Relaxed surfaces of Bi3NbO7 (C2221)

Miller indices refer to the conventional cell with roughly a = 7.8 Å, b = 10.8 Å, c = 7.6 Å. A slab's termination, or an adsorbate's site, needn't be the most stable one. Unless it was free, the lattice is the bulk crystal's, which may come from another functional.

A (001) slab (12 Bi, 4 Nb and 28 O atoms), relaxed in r2SCAN+rVV10 with the first 17 atoms held:
44
Lattice="6.7 0 0 -2.1162 6.357 0 0 0 28.5487" pbc="T T F"
Bi -0.933 3.21 11.325
O 2.697 1.326 12.745
O 4.246 3.743 12.868
Nb 2.263 3.138 13.155
Bi 4.37 6.06 13.155
O 2.211 5.211 13.441
O 0.406 2.978 13.564
Bi 3.34 0.129 14.984
O 5.491 0.872 15.053
O 2.778 2.828 15.053
Bi 5.516 3.147 15.122
O -0.921 5.495 15.053
O 1.887 5.031 16.542
O 0.338 2.614 16.666
Bi 0.214 0.297 16.952
Nb 2.321 3.219 16.952
O 2.373 1.146 17.238
O 2.972 2.734 7.505
Bi 3.219 0.332 7.594
Bi 5.289 3.233 7.691
O -0.933 5.502 7.927
O 5.211 1.044 7.967
O 0.411 2.673 8.949
O 1.947 5.071 8.867
Nb 2.254 3.266 9.219
Bi 0.148 0.262 9.388
O 2.492 1.092 9.517
O 4.321 3.501 9.612
O 1.952 3.458 11.188
O -0.929 5.548 11.349
Bi 1.253 6.242 11.254
O 5.328 1.014 11.526
O 4.108 3.385 17.546
O 1.588 3.604 18.806
O 5.694 0.703 19.009
Bi 1.272 6.309 18.962
O -0.869 5.462 19.216
Bi -0.994 3.218 19.266
O 2.982 1.604 20.226
Nb 2.219 3.306 20.551
O 4.282 3.856 20.746
Bi 4.336 6.056 20.771
O 2.252 5.302 20.853
O 0.621 2.876 21.266

A (011) slab (24 Bi, 8 Nb and 56 O atoms), relaxed in r2SCAN+rVV10 with the first 38 atoms held:
88
Lattice="7.8372 0 0 0 13.2594 0 0 0 26.5437" pbc="T T F"
O 3.919 2.145 11.013
O 0 8.789 11.003
O 1.601 5.647 11.232
O 6.571 5.847 11.243
Bi 2.058 7.798 11.611
Bi 5.779 1.032 11.707
Bi 3.553 4.455 11.716
Nb 7.788 4.455 11.716
Bi 5.779 7.877 11.724
Bi 0.366 11.085 11.716
Nb 3.968 11.085 11.716
Bi 2.058 1.111 11.82
O 6.571 3.063 12.188
O 1.601 3.263 12.199
O 0 0.121 12.428
O 3.919 6.764 12.418
O 2.318 10.22 12.669
O 5.185 10.162 12.86
O 3.919 12.663 12.928
O 0 5.051 13.615
O 1.266 7.553 13.684
O 6.237 7.494 13.875
O 3.919 4.334 14.116
O 0 10.95 14.126
O 5.519 1.192 14.344
O 2.653 1.392 14.355
Bi 5.977 3.344 14.724
Nb 3.869 0 14.828
Bi 7.471 0 14.828
Bi 1.86 3.423 14.837
Nb 0.049 6.63 14.828
Bi 4.285 6.63 14.828
Bi 1.86 9.837 14.819
Bi 5.977 9.916 14.932
O 2.653 11.867 15.301
O 5.519 12.067 15.312
O 0 2.31 15.531
O 3.919 8.925 15.54
O 7.775 0.731 7.382
O 1.386 3.269 7.634
O 6.224 3.216 7.975
O 5.564 10.004 7.976
O 2.742 10.368 8.233
O 3.122 7.519 8.347
O 3.898 0.011 8.448
Nb 0.04 2.195 8.415
O 0.066 6.584 8.354
Bi 5.953 12.307 8.487
Bi 1.837 5.239 8.577
Bi 1.926 12.411 8.614
Bi 4.307 2.269 8.748
Bi 7.479 8.946 8.743
Nb 3.986 9.072 8.704
Bi 6.177 5.509 8.927
O 5.69 7.826 9.303
O 7.723 11.218 9.431
O 3.8 4.498 9.498
O 6.188 1.221 9.586
O 1.222 1.319 9.784
O 0.05 4.102 9.789
O 5.205 11.86 10.539
O 3.863 9.388 10.599
O 2.32 11.937 10.739
O 6.239 5.778 15.805
O 7.781 8.326 15.945
O 1.286 5.854 16.005
O 3.969 0.353 16.755
O 5.141 3.135 16.76
O 2.269 3.234 16.958
O 7.719 13.216 17.046
O 3.804 6.496 17.113
O 1.771 9.888 17.241
Bi 2.259 12.205 17.617
Bi 0.388 2.186 17.795
Nb 0.067 8.642 17.839
Bi 3.56 8.768 17.8
Bi 5.844 5.303 17.929
Bi 5.755 12.475 17.967
Nb 3.959 2.259 18.129
O 7.817 4.444 18.096
Bi 2.035 5.407 18.057
O 7.041 10.195 18.196
O 3.985 11.13 18.19
O 6.661 7.347 18.31
O 2.305 1.239 18.569
O 1.645 7.71 18.568
O 5.304 1.186 18.909
O 3.857 3.724 19.162

A (010) slab (12 Bi, 4 Nb and 28 O atoms), relaxed in r2SCAN+rVV10 with the first 18 atoms held:
44
Lattice="7.5944 0 0 0 7.8372 0 0 0 28.1357" pbc="T T F"
O 1.899 0 11.95
O 4.083 1.601 12.605
O 7.308 6.237 12.605
O 7.185 1.266 12.763
O 1.899 3.919 12.825
O 5.696 3.919 12.841
O 4.207 6.571 12.763
Bi 1.83 1.86 13.985
Bi 1.967 5.977 13.985
Bi 5.627 2.058 14.151
Bi 5.765 5.779 14.151
O 1.899 0 15.294
O 5.696 0 15.311
O 3.388 2.653 15.373
O 0.41 5.185 15.373
O 0.286 2.318 15.531
O 3.511 5.519 15.531
O 5.696 3.919 16.185
O 1.899 0 7.91
Bi 1.89 1.923 8.655
Bi 1.907 5.914 8.655
O 0.38 1.402 10.001
O 3.418 6.435 10.001
O 3.401 1.594 10.107
O 1.899 3.919 10.081
O 0.396 6.243 10.107
O 5.696 0 10.861
Nb 7.565 0.104 11.312
Nb 3.826 7.733 11.312
Bi 3.679 3.462 11.365
Bi 0.118 4.376 11.365
Bi 7.476 0.457 16.771
Nb 3.768 3.814 16.824
Nb 0.029 4.023 16.824
Bi 3.915 7.38 16.771
O 1.899 3.919 17.275
O 7.198 2.324 18.029
O 4.193 5.513 18.029
O 5.696 0 18.055
O 4.177 2.517 18.135
O 7.215 5.321 18.135
Bi 5.687 1.995 19.481
Bi 5.704 5.842 19.481
O 5.696 3.919 20.226

A (110) slab (12 Bi, 4 Nb and 28 O atoms), relaxed in r2SCAN+rVV10 with the first 19 atoms held:
44
Lattice="6.7 0 0 0 7.5944 0 0 0 27.3147" pbc="T T F"
O 4.894 5.696 11.364
O 2.522 7.185 11.514
Nb 4.379 0 11.675
Bi 1.184 1.83 11.747
Bi 0.933 5.627 11.683
Nb 4.437 3.797 11.755
O 6.294 3.388 11.916
O 3.922 1.899 12.066
O 6.362 0.286 12.28
O 4.003 4.207 13.568
O 4.327 7.308 13.747
O 1.209 1.899 14.021
O 1.196 5.696 14.031
Bi 6.486 0 14.597
Bi 3.36 1.967 14.764
Bi 3.34 5.765 15.023
Bi 0.214 3.797 15.19
O 5.504 1.899 15.756
O 5.491 5.696 15.765
O 6.081 7.52 7.426
O 3.263 1.908 7.858
Bi 1.63 0.018 8.148
O 3.26 5.68 8.096
Bi 5.355 1.889 8.268
Bi 5.326 5.982 8.722
Bi 2.455 3.785 8.844
O 0.799 1.541 9.452
O 0.862 6.097 9.483
O 4.448 3.444 9.744
O 4.79 0.319 9.781
O 2.444 4.106 11.165
O 2.333 0.33 15.91
O 2.352 3.534 15.902
O 0.309 4.064 17.413
O 2.83 5.729 17.642
Nb 2.256 0.06 17.727
Bi 5.469 5.658 17.945
O 0.417 7.154 17.861
Bi 5.649 1.874 17.973
O 4.222 0.273 18.069
O 4.218 3.443 18.119
Nb 2.255 3.829 18.177
O 1.921 1.836 18.304
O 1.797 4.287 19.776

A (110) slab (12 Bi, 4 Nb and 28 O atoms), relaxed in r2SCAN+rVV10:
44
Lattice="6.7 0 0 0 7.5944 0 0 0 27.7521" pbc="T T F"
Bi 5.512 1.916 7.65
Bi 2.147 3.965 7.956
O 0.718 2.383 8.308
O 0.931 5.559 8.289
O 4.487 3.321 8.742
O 5.096 0.431 8.991
O 2.403 4.062 10.092
O 4.839 5.641 10.416
O 2.486 7.184 10.401
Bi 0.814 5.701 10.462
Nb 4.456 3.806 10.745
Nb 4.312 7.584 10.707
Bi 1.175 1.791 10.808
O 3.843 1.838 11.084
O 6.266 3.357 11.058
O 6.344 0.268 11.348
O 3.86 4.113 12.539
O 4.285 7.211 12.695
O 1.202 5.968 12.944
O 1.266 1.736 12.972
Bi 6.573 7.55 13.546
Bi 3.448 1.946 13.782
Bi 3.252 5.744 13.97
Bi 0.126 3.753 14.206
O 5.498 2.171 14.808
O 5.434 5.534 14.78
O 2.415 3.414 15.057
O 2.84 0.316 15.213
O 0.356 4.065 16.404
O 2.857 5.635 16.669
O 0.434 7.154 16.694
Bi 5.525 5.588 16.944
Nb 2.244 0.009 17.007
Nb 2.388 3.787 17.045
O 1.861 1.844 17.336
Bi 5.886 1.904 17.29
O 4.214 3.386 17.351
O 4.297 0.264 17.66
O 1.604 4.228 18.761
O 2.213 7.118 19.01
O 5.982 6.18 19.444
O 5.769 1.761 19.463
Bi 4.553 0.168 19.796
Bi 1.188 5.713 20.102

A (001) slab (18 Bi, 6 Nb and 42 O atoms), relaxed in r2SCAN+rVV10 with the first 29 atoms held:
66
Lattice="6.7 0 0 -2.1162 6.357 0 0 0 36.1431" pbc="T T F"
O 2.211 5.211 13.441
O 0.406 2.978 13.564
Bi 3.34 0.129 14.984
O 5.491 0.872 15.053
O 2.778 2.828 15.053
Bi 5.516 3.147 15.122
O -0.921 5.495 15.053
O 1.887 5.031 16.542
O 0.338 2.614 16.666
Bi 0.214 0.297 16.952
Nb 2.321 3.219 16.952
O 2.373 1.146 17.238
O 4.178 3.379 17.362
Bi 1.243 6.228 18.782
O 5.504 0.862 18.85
Bi -0.933 3.21 18.919
O 1.806 3.529 18.85
O -0.907 5.485 18.85
O 2.697 1.326 20.339
O 4.246 3.743 20.463
Nb 2.263 3.138 20.749
Bi 4.37 6.06 20.749
O 2.211 5.211 21.035
O 0.406 2.978 21.159
Bi 3.34 0.129 22.579
O 5.491 0.872 22.648
O 2.778 2.828 22.648
O -0.921 5.495 22.648
Bi 5.516 3.147 22.717
O 2.973 2.744 7.508
Bi 3.217 0.344 7.612
Bi 5.294 3.25 7.703
O 5.208 1.062 7.97
O -0.949 5.527 7.959
O 0.422 2.688 8.933
O 1.951 5.088 8.885
Nb 2.257 3.278 9.216
Bi 0.141 0.292 9.408
O 2.492 1.106 9.535
O 4.318 3.505 9.617
O 1.977 3.45 11.195
O -0.965 5.553 11.347
Bi 1.235 6.245 11.277
Bi -0.967 3.245 11.361
O 5.274 1.036 11.6
O 2.585 1.271 12.789
O 4.254 3.705 12.878
Nb 2.269 3.13 13.142
Bi 4.364 6.125 13.192
O 1.886 4.999 24.042
O 0.275 2.577 24.226
Bi 0.208 0.357 24.499
Nb 2.308 3.213 24.498
O 2.275 1.15 24.791
O 4.061 3.353 25.129
O 1.547 3.632 26.363
Bi 1.265 6.335 26.567
O 5.723 0.739 26.661
Bi -0.997 3.226 26.913
O -0.809 5.476 26.934
O 2.947 1.631 27.807
Nb 2.183 3.338 28.098
O 4.226 3.877 28.344
O 2.208 5.331 28.409
Bi 4.337 6.083 28.395
O 0.563 2.903 28.803

A (110) slab (18 Bi, 6 Nb and 42 O atoms), relaxed in r2SCAN+rVV10 with the first 30 atoms held:
66
Lattice="6.7 0 0 0 7.5944 0 0 0 34.1091" pbc="T T F"
O 1.209 1.899 13.004
O 1.196 5.696 13.014
Bi 6.486 0 13.579
Bi 3.36 1.967 13.747
Bi 3.34 5.765 14.005
Bi 0.214 3.797 14.173
O 5.504 1.899 14.738
O 5.491 5.696 14.748
O 2.373 3.511 15.023
O 2.697 0.41 15.202
O 0.338 4.083 16.49
O 2.778 5.696 16.704
O 0.406 7.185 16.854
Nb 2.263 0 17.014
Bi 5.516 5.627 17.023
Bi 5.767 1.83 17.086
Nb 2.321 3.797 17.095
O 4.178 3.388 17.256
O 1.806 1.899 17.405
O 4.246 0.286 17.619
O 1.887 4.207 18.907
O 2.211 7.308 19.087
O 5.793 1.899 19.361
O 5.779 5.696 19.371
Bi 4.37 0 19.936
Bi 1.243 1.967 20.104
Bi 1.224 5.765 20.362
Bi 4.798 3.797 20.53
O 3.388 1.899 21.095
O 3.374 5.696 21.105
Bi 5.521 2.005 7.658
Bi 2.152 4.03 8.004
O 0.723 2.425 8.359
O 0.953 5.614 8.362
O 4.516 3.411 8.758
O 5.025 0.505 8.966
O 2.429 4.094 10.144
O 4.857 5.7 10.453
O 2.509 7.217 10.525
Bi 0.831 5.726 10.574
Nb 4.345 0.026 10.701
Bi 1.182 1.849 10.816
Nb 4.471 3.839 10.776
O 3.877 1.899 11.105
O 6.294 3.408 11.052
O 6.371 0.303 11.321
O 3.954 4.169 12.587
O 4.33 7.313 12.732
O 0.253 3.516 21.377
O 0.63 0.372 21.522
O 4.912 4.1 22.788
O 0.707 5.697 23.004
O 4.99 7.205 23.057
Nb 0.113 0.042 23.333
Bi 3.402 5.646 23.293
Nb 0.239 3.824 23.408
Bi 3.752 1.929 23.535
O 2.075 3.42 23.584
O 6.427 1.903 23.656
O 2.154 0.297 23.965
O 6.259 4.302 25.143
O 0.068 7.209 25.351
O 3.631 1.816 25.747
O 3.861 6.223 25.75
Bi 2.432 0.233 26.105
Bi 5.763 5.802 26.451

A (010) slab (18 Bi, 6 Nb and 42 O atoms), relaxed in r2SCAN+rVV10 with the first 26 atoms held:
66
Lattice="7.5944 0 0 0 7.8372 0 0 0 33.5702" pbc="T T F"
Bi 1.83 1.86 13.985
Bi 1.967 5.977 13.985
Bi 5.627 2.058 14.151
Bi 5.765 5.779 14.151
O 1.899 0 15.294
O 5.696 0 15.311
O 3.388 2.653 15.373
O 0.41 5.185 15.373
O 0.286 2.318 15.531
O 3.511 5.519 15.531
O 5.696 3.919 16.185
Bi 0 0.366 16.785
Nb 3.797 3.869 16.785
Nb 0 3.968 16.785
Bi 3.797 7.471 16.785
O 1.899 3.919 17.385
O 7.308 2.318 18.04
O 4.083 5.519 18.04
O 4.207 2.653 18.197
O 7.185 5.185 18.197
O 1.899 0 18.259
O 5.696 0 18.276
Bi 1.967 2.058 19.419
Bi 1.83 5.779 19.419
Bi 5.765 1.86 19.586
Bi 5.627 5.977 19.586
O 1.899 0 7.878
Bi 1.863 1.914 8.639
Bi 1.934 5.923 8.639
O 0.389 1.377 10.036
O 1.899 3.919 9.979
O 3.409 6.46 10.036
O 3.371 1.573 10.1
O 0.426 6.264 10.1
O 5.696 0 10.969
Bi 3.679 3.468 11.298
Bi 0.118 4.369 11.298
Nb 7.58 0.091 11.356
Nb 3.811 7.746 11.356
O 1.899 0 12.016
O 4.009 1.647 12.604
O 1.899 3.919 12.601
O 7.382 6.19 12.604
O 7.245 1.249 12.841
O 4.147 6.589 12.841
O 5.696 3.919 12.89
O 0.35 1.249 20.729
O 1.899 3.919 20.681
O 3.447 6.589 20.729
O 3.585 1.647 20.966
O 5.696 3.919 20.969
O 0.212 6.19 20.966
O 5.696 0 21.554
Nb 0.014 0.091 22.215
Nb 3.783 7.746 22.215
Bi 3.916 3.468 22.272
Bi 7.476 4.369 22.272
O 1.899 0 22.601
O 7.206 1.377 23.534
O 4.223 1.573 23.47
O 7.168 6.264 23.47
O 4.186 6.46 23.534
O 5.696 3.919 23.591
Bi 5.731 1.914 24.931
Bi 5.66 5.923 24.931
O 5.696 0 25.692
